Relaxed point defects in In5As3Se3 (Cm)

Each is one defect in a periodic cell, named by the atoms that it adds and removes. Nearby atoms may have rearranged, and its site needn't be the most stable one. Unless it was free, the lattice is the bulk crystal's, which may come from another functional.

In in place of one As atom (As14In26Se15, charge -2), relaxed in r2SCAN:
55
Lattice="-9.8462 0 6.8519 -8.6311 6.3955 -6.8704 -8.6311 -6.3955 -6.8704" pbc="T T T"
In -17.292 -0.019 -12.606
In -15.38 0.008 -10.426
Se -18.475 -2.101 -7.673
Se -22.128 -0.014 -7.707
Se -14.709 0.002 -7.709
Se -18.476 2.091 -7.658
Se -11.081 -2.102 -7.632
Se -11.079 2.092 -7.613
In -16.01 -2.083 -6.79
In -16.004 2.097 -6.793
In -12.344 -4.24 -6.701
In -8.611 -2.103 -6.7
In -8.602 2.094 -6.69
In -12.345 4.238 -6.702
As -19.816 -0.003 -4.673
As -12.378 -0.004 -4.629
As -16.034 -2.091 -4.168
As -16.032 2.096 -4.172
As -12.266 -4.268 -4.098
As -8.668 -2.166 -4.108
As -23.432 -2.08 -4.1
As -23.433 2.081 -4.095
As -8.665 2.176 -4.091
As -12.285 4.259 -4.096
In -9.618 4.718 -3.553
In -9.58 -4.725 -3.539
In -17.145 -4.382 -3.511
In -20.892 -2.046 -3.463
In -6.108 -2.018 -3.495
In -17.525 0.002 -3.511
In -10.042 0.002 -3.496
In -6.102 2.022 -3.478
In -17.146 4.385 -3.525
In -13.483 -2.036 -3.449
In -20.893 2.029 -3.447
In -13.486 2.019 -3.447
Se -2.519 0.001 -0.865
Se -17.186 -4.255 -0.817
Se -13.541 -2.097 -0.753
Se -6.167 -2.096 -0.785
Se -17.193 -0.007 -0.846
Se -9.78 -0.01 -0.809
Se -13.533 2.059 -0.754
Se -6.171 2.104 -0.768
Se -17.17 4.228 -0.832
In -11.037 -2.151 0.091
In -11.026 2.138 0.085
In -14.702 -4.286 0.174
In -14.698 4.251 0.169
As -14.865 0.005 2.148
As -7.412 0.004 2.151
As -11.073 -2.11 2.715
As -11.066 2.1 2.707
In -12.564 -0.001 3.301
In -5.113 0.003 3.339

In in place of one As atom (As14In26Se15, charge -1, atomic moments summing to 0.6 μB), relaxed in r2SCAN:
55
Lattice="-9.8462 0 6.8519 -8.6311 6.3955 -6.8704 -8.6311 -6.3955 -6.8704" pbc="T T T"
In -17.258 -0.11 -12.701
In -15.351 0.193 -10.402
Se -18.472 -2.099 -7.665
Se -22.118 -0.011 -7.717
Se -14.711 0.009 -7.715
Se -11.1 -2.099 -7.627
Se -18.475 2.065 -7.604
Se -11.088 2.07 -7.623
In -16.001 -2.091 -6.786
In -15.986 2.099 -6.758
In -12.317 -4.261 -6.722
In -8.625 -2.124 -6.718
In -8.619 2.07 -6.69
In -12.364 4.215 -6.724
As -19.793 -0.01 -4.676
As -12.367 -0.033 -4.638
As -15.983 -2.114 -4.161
As -12.169 -4.354 -4.116
As -8.66 -2.201 -4.118
As -23.527 -1.997 -4.114
As -23.379 2.149 -4.127
As -16.039 2.092 -4.14
As -8.682 2.199 -4.088
As -12.355 4.216 -4.119
In -17.182 -4.364 -3.517
In -13.407 -2.098 -3.458
In -20.958 -1.995 -3.459
In -6.101 -1.984 -3.5
In -17.5 -0.032 -3.493
In -10.047 -0.005 -3.486
In -6.117 2.069 -3.46
In -17.151 4.397 -3.533
In -9.745 4.715 -3.544
In -9.499 -4.745 -3.422
In -20.843 2.031 -3.449
In -13.499 1.963 -3.423
Se -2.49 -0.03 -0.862
Se -17.191 -4.268 -0.82
Se -13.53 -2.089 -0.779
Se -6.183 -2.094 -0.791
Se -17.191 -0.024 -0.824
Se -9.774 -0.004 -0.811
Se -6.154 2.095 -0.759
Se -17.188 4.214 -0.832
Se -13.548 2.063 -0.734
In -14.692 -4.277 0.143
In -11.035 -2.14 0.082
In -11.036 2.143 0.087
In -14.707 4.268 0.155
As -7.427 0.025 2.153
As -14.874 0.057 2.154
As -11.075 -2.093 2.7
As -11.109 2.144 2.709
In -12.563 0.013 3.294
In -5.124 -0.013 3.335

Se in place of one As atom (As29In50Se31, charge +1), relaxed in r2SCAN:
110
Lattice="4.9356 -12.791 6.8667 -4.9356 -12.791 -6.8667 13.5417 6.3955 -6.8482" pbc="T T T"
Se 8.573 -6.393 -11.226
As 8.634 -10.684 -11.053
As 4.893 -8.5 -11.055
In 7.385 -8.542 -10.251
In 11.032 -6.395 -10.285
In 7.384 -4.245 -10.248
Se 0.064 -12.79 -7.705
Se 7.449 -12.785 -7.699
Se 3.751 -6.394 -7.69
Se 11.059 -14.848 -7.636
Se 3.667 -10.727 -7.645
Se 11.059 -10.74 -7.621
Se 7.356 -8.449 -7.609
Se 11.143 -6.395 -7.65
Se 7.356 -4.345 -7.608
Se 11.061 -2.053 -7.622
Se 11.057 2.056 -7.635
In 9.874 -17.059 -6.81
In 6.174 -14.92 -6.785
In 13.562 -14.928 -6.81
In -1.226 -10.664 -6.824
In 6.156 -10.677 -6.768
In 13.568 -10.667 -6.777
In 2.47 -8.527 -6.789
In 9.87 -8.546 -6.759
In 9.871 -4.245 -6.758
In 6.158 -2.117 -6.767
In 13.569 -2.127 -6.777
In 13.561 2.137 -6.81
As 6.107 -19.185 -4.675
As 2.413 -12.791 -4.678
As 9.804 -12.793 -4.67
As 6.11 -6.397 -4.665
As 13.506 -6.395 -4.654
As 9.806 0.002 -4.67
As 2.455 -17.068 -4.176
As 9.828 -17.078 -4.188
As -1.234 -14.941 -4.199
As 6.153 -14.916 -4.169
As 13.569 -14.897 -4.187
As 6.151 -10.671 -4.158
As 13.545 -10.673 -4.162
As -1.234 -10.641 -4.201
As 2.456 -8.515 -4.174
As 2.458 -4.27 -4.169
As 6.154 -2.123 -4.157
As 13.544 -2.119 -4.161
As 9.845 -8.521 -4.15
As 9.846 -4.274 -4.149
In 5.004 -21.19 -3.462
In 1.021 -19.19 -3.508
In 8.385 -19.185 -3.47
In 5.006 -17.18 -3.453
In 1.327 -14.796 -3.459
In 8.7 -14.788 -3.452
In 4.712 -12.794 -3.497
In 12.098 -12.784 -3.49
In 1.327 -10.784 -3.457
In 5.008 -8.399 -3.451
In 1.022 -6.391 -3.507
In 8.404 -6.397 -3.484
In 15.809 -6.396 -3.485
In 5.008 -4.392 -3.454
In 4.717 0.004 -3.503
In 12.099 -0.006 -3.49
In 8.703 2.001 -3.454
In -2.371 -17.199 -3.441
In 8.703 -10.793 -3.442
In -2.37 -8.382 -3.443
In 12.402 -8.401 -3.449
In 12.403 -4.389 -3.446
In 8.706 -1.998 -3.445
Se 1.2 -23.544 -0.773
Se 4.904 -21.248 -0.779
Se 1.299 -19.192 -0.845
Se 4.904 -17.127 -0.775
Se 1.207 -14.854 -0.782
Se 8.604 -14.856 -0.776
Se 4.99 -12.793 -0.839
Se 12.386 -12.799 -0.832
Se 1.207 -10.731 -0.781
Se 8.607 -10.739 -0.765
Se 4.907 -8.459 -0.773
Se 12.304 -8.457 -0.768
Se 1.298 -6.391 -0.844
Se 8.686 -6.399 -0.825
Se 16.109 -6.395 -0.816
Se 4.904 -4.336 -0.773
Se 12.304 -4.336 -0.766
Se 8.608 -2.058 -0.767
Se 1.202 -2.041 -0.774
In 3.712 -2.128 0.043
In 7.403 -17.053 0.082
In 3.713 -14.92 0.071
In 3.714 -10.665 0.071
In 11.11 -10.665 0.08
In 7.409 -8.533 0.078
In 14.808 -8.523 0.055
In 7.411 -4.265 0.075
As 3.656 -19.187 2.184
As 7.354 -12.79 2.193
As 3.655 -6.394 2.184
As 3.698 -14.912 2.688
As 3.697 -10.671 2.687
As 11.092 -10.665 2.696
As 7.39 -8.523 2.695
In 2.556 -17.177 3.395
In 6.248 -14.79 3.403
In 6.245 -10.79 3.404
In 2.556 -8.403 3.393

As in place of one Se atom (As31In50Se29, charge -1), relaxed in r2SCAN:
110
Lattice="4.9356 -12.791 6.8667 -4.9356 -12.791 -6.8667 13.5417 6.3955 -6.8482" pbc="T T T"
As 8.606 -6.395 -11.508
As 8.612 -10.665 -11.014
As 4.918 -8.514 -11.024
In 7.475 -8.383 -10.295
In 7.475 -4.407 -10.293
In 10.836 -6.394 -10.17
Se 0.039 -12.79 -7.702
Se 7.44 -12.796 -7.692
Se 3.748 -6.399 -7.695
Se 11.059 -14.86 -7.626
Se 11.036 -10.75 -7.61
Se 3.672 -10.725 -7.629
Se 7.391 -8.467 -7.626
As 11.423 -6.396 -7.632
Se 7.393 -4.327 -7.625
Se 11.038 -2.041 -7.61
Se 11.058 2.067 -7.625
In 9.86 -17.058 -6.773
In 6.162 -14.92 -6.781
In 13.559 -14.92 -6.76
In -1.231 -10.659 -6.776
In 13.528 -10.673 -6.779
In 6.187 -10.646 -6.788
In 2.471 -8.527 -6.78
In 9.962 -8.398 -6.842
In 9.964 -4.392 -6.842
In 6.192 -2.146 -6.79
In 13.53 -2.119 -6.78
In 13.558 2.129 -6.762
As 6.107 -19.183 -4.661
As 2.398 -12.792 -4.657
As 9.798 -12.793 -4.652
As 6.116 -6.397 -4.661
As 9.799 0.004 -4.652
As 13.493 -6.395 -4.639
As 2.449 -17.062 -4.168
As 9.854 -17.067 -4.157
As -1.269 -14.892 -4.175
As 6.149 -14.909 -4.163
As -1.268 -10.689 -4.175
As 6.147 -10.677 -4.168
As 13.536 -10.666 -4.159
As 2.451 -8.521 -4.163
As 9.83 -8.532 -4.196
As 2.457 -4.277 -4.168
As 9.832 -4.258 -4.197
As 6.151 -2.116 -4.17
As 13.536 -2.126 -4.159
As 13.547 -14.918 -4.146
In 5.007 -21.193 -3.456
In 1.011 -19.184 -3.497
In 8.411 -19.186 -3.493
In 5.001 -17.175 -3.455
In 1.275 -14.799 -3.464
In 4.7 -12.789 -3.496
In 12.106 -12.794 -3.491
In 1.275 -10.784 -3.461
In 8.703 -10.774 -3.451
In 5.009 -8.402 -3.46
In 12.36 -8.404 -3.454
In 1.012 -6.396 -3.497
In 8.437 -6.394 -3.51
In 15.792 -6.395 -3.474
In 5.014 -4.389 -3.457
In 12.361 -4.387 -3.452
In 8.705 -2.014 -3.451
In 4.709 -0.001 -3.496
In 12.106 0.004 -3.491
In -2.371 -17.168 -3.433
In 8.704 -14.801 -3.446
In -2.369 -8.41 -3.435
In 8.705 2.013 -3.442
Se 1.206 -23.516 -0.779
Se 4.911 -21.252 -0.779
Se 1.293 -19.19 -0.834
Se 4.912 -17.123 -0.773
Se 1.208 -14.873 -0.778
Se 8.612 -14.862 -0.764
Se 4.98 -12.793 -0.831
Se 12.378 -12.786 -0.827
Se 1.208 -10.712 -0.776
Se 8.598 -10.729 -0.761
Se 4.913 -8.462 -0.776
Se 12.297 -8.464 -0.765
Se 1.293 -6.392 -0.834
Se 8.682 -6.393 -0.835
Se 16.073 -6.396 -0.812
Se 4.908 -4.331 -0.779
Se 12.296 -4.328 -0.763
Se 1.207 -2.066 -0.78
Se 8.597 -2.063 -0.762
In 7.413 -17.06 0.083
In 3.704 -14.926 0.077
In 3.706 -10.657 0.076
In 11.1 -10.663 0.085
In 7.413 -8.52 0.08
In 14.796 -8.525 0.095
In 7.405 -4.269 0.082
In 3.706 -2.132 0.091
As 3.646 -19.188 2.203
As 7.342 -12.79 2.203
As 3.645 -6.391 2.203
As 3.691 -14.912 2.694
As 3.691 -10.67 2.693
As 11.088 -10.671 2.701
As 7.39 -8.514 2.697
In 2.544 -17.181 3.408
In 6.243 -14.799 3.409
In 6.242 -10.78 3.411
In 2.544 -8.399 3.405
